Relaxed structures from a DFT study of the aqueous oxidation of the Si-Si bond of Si(OH)2-Si on an edge of a ten-atom cage cut from silicon and capped with H, as on a (100) face (a cluster model of silicon) by H2O2; 3 further explicit waters, multistep oxidation

They can include metastable forms and fragments. Learned potentials proposed many of the starting structures.

The reactants' complex (24 H, 7 O and 10 Si atoms, singlet), relaxed in B3LYP-D4 in a continuum of water:
41
pbc="F F F"
O -0.082 -1.981 -0.681
Si 0.151 -0.335 -0.558
O 0.037 0.313 -2.095
Si -1.51 0.701 0.739
Si -1.466 -0.307 2.858
Si 0.657 -0.041 3.825
Si 1.131 2.25 4.016
Si 1.119 3.253 1.893
Si -1.004 2.984 0.928
Si 2.748 2.233 0.544
Si 2.297 -0.062 0.355
Si 2.3 -1.049 2.484
O 1.185 -1.652 -3.708
O 1.365 -2.824 -2.886
O -2.429 -0.444 -3.204
O -1.117 -2.107 -4.964
O -2.601 -2.514 -1.387
H -1.018 -2.265 -0.896
H 0.54 -0.211 -2.766
H -2.845 0.515 0.102
H -1.791 -1.754 2.73
H -2.492 0.316 3.74
H 0.667 -0.668 5.179
H 2.465 2.436 4.653
H 0.114 2.905 4.886
H 1.423 4.708 2.025
H -2.025 3.661 1.776
H -1.035 3.618 -0.419
H 4.093 2.439 1.148
H 2.752 2.86 -0.806
H 3.306 -0.72 -0.526
H 3.632 -0.881 3.128
H 2.032 -2.509 2.361
H -1.701 -1.54 -4.406
H 0.852 -2.606 -2.065
H -1.643 0.027 -2.845
H -3.082 0.238 -3.422
H -1.437 -3.012 -4.827
H -3.219 -2.332 -0.662
H 0.352 -1.87 -4.225
H -2.722 -1.772 -2.024

The products' complex (24 H, 7 O and 10 Si atoms, singlet), relaxed in B3LYP-D4 in a continuum of water:
41
pbc="F F F"
O -0.159 -0.285 2.322
Si -0.677 0.629 1.052
O -1.133 2.115 1.568
Si -2.493 -0.391 -0.001
Si -2.949 0.651 -2.056
Si -1.331 0.217 -3.704
Si -1.032 -2.101 -3.924
Si -0.291 -3.002 -1.887
Si -1.981 -2.662 -0.293
Si 1.762 -2.013 -1.313
Si 1.598 0.33 -1.209
Si 0.751 1.192 -3.223
O 0.567 0.781 0.001
O 3.044 1.947 2.309
O -0.107 0.892 4.842
O 0.712 3.012 3.36
O 2.434 -0.697 2.572
H 0.819 -0.511 2.375
H -0.513 2.583 2.184
H -3.697 -0.282 0.873
H -3.077 2.121 -1.85
H -4.258 0.154 -2.566
H -1.835 0.773 -4.995
H -0.04 -2.378 -5.001
H -2.319 -2.744 -4.312
H -0.084 -4.472 -2.042
H -1.585 -3.253 1.015
H -3.194 -3.387 -0.767
H 2.256 -2.557 -0.016
H 2.758 -2.361 -2.366
H 2.932 0.917 -0.901
H 0.619 2.673 -3.129
H 1.694 0.878 -4.333
H -0.986 0.979 5.241
H 2.234 2.39 2.66
H -0.252 0.394 4.004
H 3.085 2.2 1.374
H 0.435 2.36 4.055
H 0.709 3.883 3.784
H 2.839 -1.213 1.859
H 2.743 0.237 2.436

An intermediate (24 H, 7 O and 10 Si atoms, singlet), relaxed in B3LYP-D4 in a continuum of water:
41
pbc="F F F"
O -2.513 -0.811 0.81
Si -0.887 -1.363 0.833
O -0.661 -2.996 1.177
Si -0.917 -1.875 -1.573
Si -1.306 -0.016 -2.956
Si 0.468 1.499 -2.734
Si 2.461 0.467 -3.422
Si 2.815 -1.502 -2.193
Si 0.98 -2.934 -2.452
Si 2.932 -0.957 0.082
Si 0.988 0.119 0.846
Si 0.642 2.039 -0.46
O -0.916 -0.92 2.653
O -1.999 -1.575 3.4
O 0.478 3.173 3.332
O -1.458 1.448 3.39
O -3.095 1.766 1.457
H -3.051 -1.083 0.052
H -0.609 -3.205 2.124
H -2.066 -2.802 -1.861
H -1.459 -0.391 -4.392
H -2.568 0.675 -2.557
H 0.241 2.734 -3.541
H 2.387 0.146 -4.877
H 3.61 1.397 -3.232
H 4.087 -2.148 -2.633
H 0.816 -3.286 -3.893
H 1.263 -4.208 -1.727
H 4.098 -0.059 0.326
H 3.166 -2.196 0.878
H 1.359 0.626 2.204
H 1.774 2.987 -0.248
H -0.599 2.74 -0.023
H -1.131 0.503 3.11
H -2.774 -1.367 2.839
H 1.327 2.73 3.167
H 0.595 3.633 4.179
H -2.123 1.704 2.648
H -0.683 2.106 3.372
H -2.935 0.847 1.121
H -2.735 2.354 0.774

An intermediate (24 H, 7 O and 10 Si atoms, singlet), relaxed in B3LYP-D4 in a continuum of water:
41
pbc="F F F"
O -1.497 -2.449 -0.61
Si -0.402 -1.202 -0.381
O -1.875 -0.14 -1.583
Si 1.193 -0.793 -2.06
Si 0.73 1.211 -3.188
Si 0.564 2.979 -1.652
Si 2.645 3.194 -0.584
Si 3.14 1.218 0.584
Si 3.252 -0.549 -0.959
Si 1.461 0.883 2.193
Si -0.616 0.604 1.136
Si -1.059 2.611 0.004
O 0.623 -2.018 0.817
O 1.11 -3.305 0.321
O -3.989 -0.194 -0.011
O -1.106 -2.756 2.877
O -3.623 -2.076 1.934
H -1.273 -3.268 -0.142
H -2.094 -0.598 -2.411
H 1.27 -1.915 -3.041
H 1.844 1.526 -4.128
H -0.512 1.095 -4
H 0.256 4.246 -2.379
H 3.707 3.468 -1.593
H 2.615 4.345 0.362
H 4.462 1.365 1.263
H 4.344 -0.265 -1.934
H 3.614 -1.811 -0.25
H 1.424 2.095 3.063
H 1.797 -0.275 3.065
H -1.664 0.356 2.166
H -2.429 2.636 -0.574
H -0.972 3.74 0.976
H -0.42 -2.545 2.203
H 2.073 -3.202 0.43
H -2.727 -0.135 -1.049
H -4.126 0.659 0.428
H -1.053 -3.717 2.994
H -2.717 -2.299 2.26
H -4.135 -1.878 2.732
H -3.835 -0.846 0.721

A reactant or product on its own (16 H, 3 O and 10 Si atoms, singlet), relaxed in B3LYP-D4 in a continuum of water:
29
pbc="F F F"
O 0.626 -2.791 2.868
Si 0.912 -1.319 2.191
O 2.038 -0.71 3.226
O 1.543 -1.51 0.701
Si 1.915 -1.158 -0.873
Si 0.125 -1.844 -2.231
Si -1.802 -0.598 -1.738
Si -1.349 1.671 -2.139
Si 0.365 2.404 -0.712
Si 2.309 1.148 -1.107
Si -0.382 2.214 1.505
Si -1.001 0.016 2.052
Si -2.505 -0.879 0.486
H -0.009 -3.383 2.436
H 2.373 0.186 3.07
H 3.148 -1.917 -1.217
H -0.133 -3.299 -2.038
H 0.492 -1.62 -3.657
H -2.91 -1.047 -2.631
H -2.575 2.482 -1.903
H -0.942 1.857 -3.56
H 0.659 3.842 -0.985
H 3.393 1.577 -0.179
H 2.765 1.401 -2.503
H -1.558 3.111 1.682
H 0.681 2.668 2.445
H -1.653 0.025 3.394
H -2.705 -2.327 0.773
H -3.822 -0.201 0.644
